Relaxed structures: P-3m1 Sb2Te(0001) on P63/m Sr3GaN3(0001)

3 cells of Sb2Te(0001) on 1 of Sr3GaN3(0001), with [01-10] along [11-20]; the film is strained by +1.0% and +1.0% in the plane and −1.3% along its normal. The learned potential PET-MAD placed the film on the substrate, for up to three pairs of terminations. DFT then relaxed up to 6 Å on each side of the interface, with the rest of the substrate held and the rest of the film rigid, and the same atoms of each slab alone.

The interface (9 Ga, 27 N, 18 Sb, 27 Sr and 9 Te atoms), relaxed in r2SCAN+rVV10:
90
Lattice="7.5487 0 0 -3.7743 6.5373 0 0 0 53.76" pbc="T T F"
Ga 3.77 2.177 7.154
N 2.725 0.563 7.318
N 5.687 2.08 7.321
Sr 0.81 2.263 7.304
N 2.894 3.886 7.321
Sr -2.224 4.703 7.305
Sr 1.408 6.108 7.302
N 0.778 2.618 9.928
Ga -0.002 4.359 9.918
N -1.901 4.553 9.928
N 1.117 5.906 9.929
Sr 2.437 0.483 9.953
Sr 5.912 1.869 9.954
Sr 2.974 4.186 9.954
N 2.675 0.616 12.646
N 5.677 2.008 12.646
Ga 3.774 2.179 12.646
Sr 0.797 2.339 12.646
N 2.971 3.913 12.646
Sr -2.147 4.678 12.646
Sr 1.35 6.058 12.646
Sr 2.424 0.479 15.346
Sr 5.922 1.86 15.346
N 0.804 2.625 15.346
Sr 2.977 4.199 15.346
Ga 0 4.358 15.346
N -1.903 4.529 15.346
N 1.099 5.921 15.346
N 2.675 0.616 18.047
N 5.677 2.008 18.047
Ga 3.774 2.179 18.047
Sr 0.797 2.339 18.047
N 2.971 3.913 18.047
Sr -2.147 4.678 18.047
Sr 1.35 6.058 18.047
Sr 2.424 0.479 20.747
Sr 5.922 1.86 20.747
N 0.804 2.625 20.747
Sr 2.977 4.199 20.747
Ga 0 4.358 20.747
N -1.903 4.529 20.747
N 1.099 5.921 20.747
N 2.675 0.616 23.448
N 5.677 2.008 23.448
Ga 3.774 2.179 23.448
Sr 0.797 2.339 23.448
N 2.971 3.913 23.448
Sr -2.147 4.678 23.448
Sr 1.35 6.058 23.448
Sr 2.436 0.478 26.129
Sr 5.915 1.871 26.129
Sr 2.97 4.188 26.129
N 0.787 2.619 26.162
Ga -0.001 4.358 26.178
N -1.901 4.545 26.162
N 1.111 5.91 26.162
N 2.725 0.575 28.718
N 5.684 2.074 28.719
N 2.906 3.888 28.72
Ga 3.772 2.178 28.803
Sr 0.782 2.275 28.831
Sr -2.199 4.721 28.831
Sr 1.409 6.079 28.83
Sb 3.764 2.189 31.645
Sb 7.538 0.009 31.65
Sb -0.011 4.367 31.711
Sb 5.04 0.011 33.173
Sb 1.24 2.174 33.173
Sb 5.013 4.384 33.174
Sb 2.499 0.001 35.463
Sb 6.28 2.186 35.464
Sb 2.498 4.368 35.464
Sb 7.535 0.009 36.968
Sb 3.76 2.188 36.968
Sb -0.014 4.367 36.968
Te 5.023 0.011 39.479
Te 1.249 2.19 39.479
Te 5.023 4.369 39.479
Sb 2.506 0.013 41.147
Sb 6.281 2.192 41.147
Sb 2.506 4.371 41.147
Te 7.537 0.012 43.047
Te 3.763 2.191 43.047
Te -0.011 4.37 43.047
Sb 5.024 0.016 44.99
Sb 1.249 2.195 44.99
Sb -2.525 4.374 44.99
Te 2.503 0.009 46.647
Te 6.278 2.188 46.647
Te 2.503 4.367 46.647

The strained slab of P-3m1 Sb2Te(0001) alone (18 Sb and 9 Te atoms), relaxed in r2SCAN+rVV10:
27
Lattice="7.5487 0 0 -3.7743 6.5373 0 0 0 28" pbc="T T F"
Sb 7.534 0.011 6.485
Sb 3.761 2.186 6.484
Sb -0.018 4.367 6.484
Sb 5.018 0.006 7.993
Sb 1.245 2.189 7.993
Sb 5.015 4.366 7.993
Sb 2.498 0.008 10.299
Sb 6.272 2.187 10.299
Sb 2.498 4.366 10.3
Sb 7.531 0.008 11.797
Sb 3.756 2.188 11.797
Sb -0.018 4.367 11.797
Te 5.019 0.011 14.309
Te 1.245 2.19 14.309
Te 5.019 4.369 14.309
Sb 2.502 0.012 15.976
Sb 6.277 2.191 15.976
Sb 2.502 4.37 15.976
Te 7.533 0.011 17.877
Te 3.759 2.191 17.877
Te -0.016 4.37 17.877
Sb 5.019 0.016 19.82
Sb 1.245 2.195 19.82
Sb 5.019 4.374 19.82
Te 2.499 0.008 21.476
Te 6.273 2.188 21.476
Te 2.499 4.367 21.476

The interface (9 Ga, 27 N, 18 Sb, 27 Sr and 9 Te atoms), relaxed in r2SCAN+rVV10:
90
Lattice="7.5487 0 0 -3.7743 6.5373 0 0 0 53.76" pbc="T T F"
Ga 3.77 2.177 7.112
N 2.725 0.563 7.276
N 5.687 2.08 7.28
Sr 0.81 2.263 7.262
N 2.894 3.886 7.279
Sr -2.224 4.703 7.264
Sr 1.408 6.108 7.261
Sr 2.437 0.483 9.912
Sr 5.912 1.869 9.913
N 0.778 2.618 9.887
Sr 2.974 4.186 9.913
Ga -0.002 4.359 9.877
N -1.901 4.553 9.887
N 1.117 5.906 9.888
N 2.675 0.616 12.604
N 5.677 2.008 12.604
Ga 3.774 2.179 12.604
Sr 0.797 2.339 12.604
N 2.971 3.913 12.604
Sr -2.147 4.678 12.604
Sr 1.35 6.058 12.604
Sr 2.424 0.479 15.305
Sr 5.922 1.86 15.305
N 0.804 2.625 15.305
Sr 2.977 4.199 15.305
Ga 0 4.358 15.305
N -1.903 4.529 15.305
N 1.099 5.921 15.305
N 2.675 0.616 18.005
N 5.677 2.008 18.005
Ga 3.774 2.179 18.005
Sr 0.797 2.339 18.005
N 2.971 3.913 18.005
Sr -2.147 4.678 18.005
Sr 1.35 6.058 18.005
Sr 2.424 0.479 20.706
Sr 5.922 1.86 20.706
N 0.804 2.625 20.706
Sr 2.977 4.199 20.706
Ga 0 4.358 20.706
N -1.903 4.529 20.706
N 1.099 5.921 20.706
N 2.675 0.616 23.406
N 5.677 2.008 23.406
Ga 3.774 2.179 23.406
Sr 0.797 2.339 23.406
N 2.971 3.913 23.406
Sr -2.147 4.678 23.406
Sr 1.35 6.058 23.406
Sr 2.435 0.477 26.089
Sr 5.917 1.87 26.089
N 0.788 2.619 26.118
Sr 2.97 4.189 26.089
Ga 0 4.358 26.14
N -1.901 4.545 26.118
N 1.112 5.91 26.117
N 2.728 0.581 28.665
N 5.68 2.071 28.666
Ga 3.774 2.178 28.747
N 2.913 3.883 28.666
Sr 0.788 2.273 28.807
Sr -2.2 4.717 28.808
Sr 1.412 6.083 28.807
Te 0.004 0.015 31.648
Te 3.782 2.196 31.706
Te 0.007 4.371 31.669
Sb 5.046 0.068 33.383
Sb 1.308 2.188 33.383
Sb 5.013 4.367 33.377
Te 2.533 0.033 35.298
Te -1.267 2.198 35.297
Te 2.535 4.361 35.297
Sb 0.01 0.021 37.244
Sb 3.784 2.2 37.244
Sb 0.01 4.38 37.244
Te 5.044 0.023 38.913
Te 1.27 2.202 38.913
Te -2.504 4.381 38.913
Sb 2.529 0.024 41.422
Sb -1.246 2.203 41.422
Sb 2.529 4.382 41.422
Sb 0.016 0.025 42.91
Sb 3.791 2.204 42.91
Sb 0.016 4.383 42.91
Sb 5.047 0.026 45.202
Sb 1.273 2.206 45.202
Sb -2.501 4.385 45.202
Sb 2.53 0.025 46.691
Sb -1.245 2.204 46.691
Sb 2.53 4.383 46.691

The strained slab of P-3m1 Sb2Te(0001) alone (18 Sb and 9 Te atoms), relaxed in r2SCAN+rVV10:
27
Lattice="7.5487 0 0 -3.7743 6.5373 0 0 0 28" pbc="T T F"
Te 0.004 0.015 6.501
Te 3.778 2.195 6.501
Te 0.004 4.374 6.501
Sb 5.039 0.018 8.15
Sb 1.264 2.197 8.15
Sb -2.51 4.377 8.15
Te 2.52 0.017 10.098
Te -1.254 2.196 10.098
Te 2.52 4.375 10.098
Sb 0.003 0.016 12.028
Sb 3.777 2.195 12.028
Sb 0.003 4.374 12.028
Te 5.037 0.018 13.697
Te 1.263 2.197 13.697
Te -2.511 4.376 13.697
Sb 2.522 0.019 16.206
Sb -1.253 2.198 16.206
Sb 2.522 4.377 16.206
Sb 0.009 0.02 17.693
Sb 3.784 2.199 17.693
Sb 0.01 4.378 17.693
Sb 5.041 0.021 19.986
Sb 1.266 2.2 19.986
Sb -2.508 4.379 19.986
Sb 2.523 0.02 21.475
Sb -1.252 2.199 21.475
Sb 2.523 4.378 21.475
